Relaxed structures from a DFT study of the etch step (*Si)Si(OH)3 + H2O(g) → *SiH + Si(OH)4(g) (H2O breaking the last Si-Si back bond; once the site has reacted with 2 H2O) on Si0.5Ge0.5(100)-(2×1), with one H on each dimer atom

They can include metastable forms, forms that only their symmetry keeps from distorting, and reference structures, such as a clean host or a free molecule. Many lattices were held, and may come from another functional. Learned potentials proposed many of the starting structures, and made any amorphous part.

A slab (28 Ge, 30 H, 4 O and 28 Si atoms), relaxed in r2SCAN+rVV10 with the first 32 atoms held:
90
Lattice="11.0667 0 0 0 11.0667 0 0 0 27.5" pbc="T T F"
H 3.598 0.842 6.015
H 9.121 0.841 6.005
H 4.704 1.916 6.021
H 10.257 1.954 6.036
H 0.807 3.582 6.037
H 6.372 3.599 6.017
H 1.93 4.685 6.029
H 7.483 4.721 6.046
H 9.133 6.326 6.044
H 3.584 6.371 6
H 4.724 7.489 6.036
H 10.237 7.505 6.044
H 0.831 9.102 6.049
H 6.342 9.119 6.042
H 1.928 10.234 6.017
H 7.467 10.225 6.018
Ge 2.767 0 6.959
Ge 8.3 0 6.959
Si 0 2.767 6.959
Ge 5.533 2.767 6.959
Ge 2.767 5.533 6.959
Si 8.3 5.533 6.959
Si 0 8.3 6.959
Si 5.533 8.3 6.959
Si 1.383 1.383 8.343
Ge 6.917 1.383 8.343
Si 4.15 4.15 8.343
Ge 9.683 4.15 8.343
Si 1.383 6.917 8.343
Si 6.917 6.917 8.343
Ge 4.15 9.683 8.343
Ge 9.683 9.683 8.343
Si 2.733 2.807 9.671
Si 0.024 5.522 9.726
Ge 5.535 5.535 9.728
Ge 2.764 8.276 9.741
Si 8.265 8.275 9.694
Si 5.549 11.047 9.696
Ge 11.064 0.049 9.761
Ge 8.334 2.752 9.795
Ge 4.125 1.368 10.982
Si 1.396 9.694 11.044
Si 1.382 4.143 11.114
Si 6.925 4.164 11.084
Ge 9.593 6.85 11.079
Ge 6.912 9.668 11.12
Si 9.723 1.412 11.231
Ge 4.185 6.936 11.235
Ge 11.061 8.308 12.349
Si 2.759 11.054 12.35
Ge 5.566 2.735 12.366
Si 8.163 5.5 12.529
Si 0.056 2.798 12.557
Ge 2.743 5.499 12.608
Si 5.56 8.365 12.628
Ge 8.336 11.035 12.589
Si 1.456 1.306 13.798
Si 4.083 9.793 13.83
Ge 6.854 1.381 13.928
Ge 4.19 3.997 13.88
Ge 9.655 4.205 13.906
Ge 1.298 6.982 13.926
Si 9.825 9.649 13.868
Si 6.935 6.973 13.966
H 5.289 4.699 14.701
Si 0.51 10.634 15.049
Si 4.998 0.445 15.123
Ge 3.25 2.151 15.136
Ge 8.889 7.851 15.094
Ge 2.246 8.912 15.092
Si 10.545 6.057 15.154
Ge 8.36 2.693 15.309
H 9.341 1.69 15.96
Si 5.801 6.725 16.021
O 4.198 6.305 16.108
H 7.634 3.438 16.437
H 3.642 7.046 16.395
H 0.169 11.02 16.448
H 5.337 0.05 16.52
H 2.796 2.513 16.573
H 10.88 5.705 16.564
O 5.728 8.279 16.571
H 8.549 8.259 16.553
H 2.623 8.597 16.57
H 6.569 8.711 16.752
O 6.68 5.732 16.952
H 4.152 4.718 17.388
H 6.162 5.089 17.484
H 4.51 3.297 17.852
O 4.697 4.225 18.024

A slab (28 Ge, 26 H and 27 Si atoms), relaxed in r2SCAN+rVV10 with the first 32 atoms held:
81
Lattice="11.0667 0 0 0 11.0667 0 0 0 27.5" pbc="T T F"
H 3.598 0.842 6.015
H 9.121 0.841 6.006
H 4.704 1.916 6.021
H 10.257 1.954 6.036
H 0.807 3.582 6.037
H 6.372 3.599 6.017
H 1.93 4.685 6.029
H 7.483 4.721 6.046
H 9.133 6.326 6.044
H 3.584 6.371 6
H 4.724 7.488 6.036
H 10.237 7.505 6.044
H 0.831 9.102 6.049
H 6.342 9.119 6.042
H 1.928 10.234 6.017
H 7.467 10.225 6.018
Ge 2.767 0 6.959
Ge 8.3 0 6.959
Si 0 2.767 6.959
Ge 5.533 2.767 6.959
Ge 2.767 5.533 6.959
Si 8.3 5.533 6.959
Si 0 8.3 6.959
Si 5.533 8.3 6.959
Si 1.383 1.383 8.343
Ge 6.917 1.383 8.343
Si 4.15 4.15 8.343
Ge 9.683 4.15 8.343
Si 1.383 6.917 8.343
Si 6.917 6.917 8.343
Ge 4.15 9.683 8.343
Ge 9.683 9.683 8.343
Si 2.739 2.802 9.676
Si 0.04 5.515 9.703
Ge 5.532 5.534 9.727
Ge 2.759 8.274 9.744
Si 8.263 8.284 9.689
Si 5.543 11.064 9.718
Ge 11.062 0.047 9.761
Ge 8.329 2.742 9.795
Ge 4.145 1.413 11.033
Ge 9.647 6.874 11.025
Si 1.401 9.702 11.049
Si 1.364 4.122 11.102
Si 6.931 4.17 11.077
Ge 6.905 9.666 11.133
Si 9.712 1.398 11.236
Ge 4.162 6.913 11.236
Si 8.249 5.513 12.423
Ge 11.056 8.324 12.359
Si 2.768 11.055 12.353
Ge 5.571 2.817 12.451
Si 0.055 2.767 12.56
Ge 2.695 5.477 12.597
Si 5.545 8.337 12.62
Ge 8.328 11.033 12.616
Si 1.434 1.258 13.809
Si 7.029 6.947 13.838
Si 4.078 9.773 13.828
Ge 9.665 4.209 13.871
Ge 1.281 6.98 13.924
Si 9.794 9.618 13.906
Ge 6.844 1.39 13.958
Ge 4.09 4.015 13.961
H 6.232 6.131 14.792
H 4.884 4.867 14.967
Si 4.979 0.432 15.128
Ge 8.839 7.816 15.135
Ge 2.266 8.867 15.119
Si 0.505 10.583 15.067
Ge 3.201 2.11 15.164
Si 10.532 6.049 15.15
Ge 8.278 2.811 15.306
H 9.188 1.932 16.191
H 7.447 3.709 16.248
H 5.32 0.003 16.515
H 10.883 5.662 16.548
H 0.167 10.999 16.46
H 2.769 2.467 16.603
H 8.402 8.193 16.567
H 2.674 8.529 16.571

A slab (28 Ge, 26 H and 27 Si atoms), relaxed in r2SCAN+rVV10 with the first 32 atoms held:
81
Lattice="11.0667 0 0 0 11.0667 0 0 0 27.5" pbc="T T F"
H 3.598 0.842 6.015
H 9.121 0.841 6.005
H 4.704 1.916 6.021
H 10.257 1.954 6.036
H 0.807 3.582 6.037
H 6.372 3.599 6.017
H 1.93 4.685 6.029
H 7.483 4.721 6.046
H 9.133 6.326 6.044
H 3.584 6.371 6
H 4.724 7.489 6.036
H 10.237 7.505 6.044
H 0.831 9.102 6.049
H 6.342 9.119 6.042
H 1.928 10.234 6.017
H 7.467 10.225 6.018
Ge 2.767 0 6.959
Ge 8.3 0 6.959
Si 0 2.767 6.959
Ge 5.533 2.767 6.959
Ge 2.767 5.533 6.959
Si 8.3 5.533 6.959
Si 0 8.3 6.959
Si 5.533 8.3 6.959
Si 1.383 1.383 8.343
Ge 6.917 1.383 8.343
Si 4.15 4.15 8.343
Ge 9.683 4.15 8.343
Si 1.383 6.917 8.343
Si 6.917 6.917 8.343
Ge 4.15 9.683 8.343
Ge 9.683 9.683 8.343
Si 5.542 -0.001 9.719
Si 2.738 2.803 9.676
Si 0.041 5.516 9.702
Ge 5.531 5.535 9.727
Ge 2.758 8.274 9.744
Si 8.262 8.286 9.688
Ge 11.062 0.048 9.761
Ge 8.329 2.744 9.795
Ge 4.145 1.418 11.034
Ge 9.65 6.878 11.021
Si 1.401 9.703 11.049
Si 1.364 4.124 11.103
Si 6.933 4.173 11.077
Ge 6.906 9.669 11.134
Si 9.713 1.4 11.236
Ge 4.163 6.915 11.236
Si 8.252 5.519 12.418
Ge 11.055 8.327 12.359
Si 2.769 11.056 12.352
Ge 5.574 2.821 12.453
Si 0.054 2.769 12.561
Ge 2.696 5.48 12.599
Si 5.545 8.338 12.62
Ge 8.33 11.036 12.617
Si 1.434 1.259 13.807
Si 7.029 6.946 13.836
Si 4.08 9.777 13.827
Ge 9.664 4.216 13.87
Ge 1.281 6.984 13.924
Si 9.792 9.618 13.906
Ge 6.849 1.394 13.96
Ge 4.092 4.018 13.964
H 6.236 6.117 14.782
H 4.881 4.869 14.975
Si 4.983 0.434 15.127
Ge 8.836 7.817 15.135
Ge 2.267 8.872 15.118
Si 0.504 10.584 15.066
Ge 3.203 2.111 15.162
Si 10.532 6.053 15.151
Ge 8.255 2.844 15.308
H 9.148 1.999 16.242
H 7.394 3.764 16.2
H 5.322 0.003 16.514
H 10.882 5.663 16.548
H 0.166 11.002 16.458
H 2.77 2.466 16.6
H 8.396 8.194 16.566
H 2.672 8.531 16.57
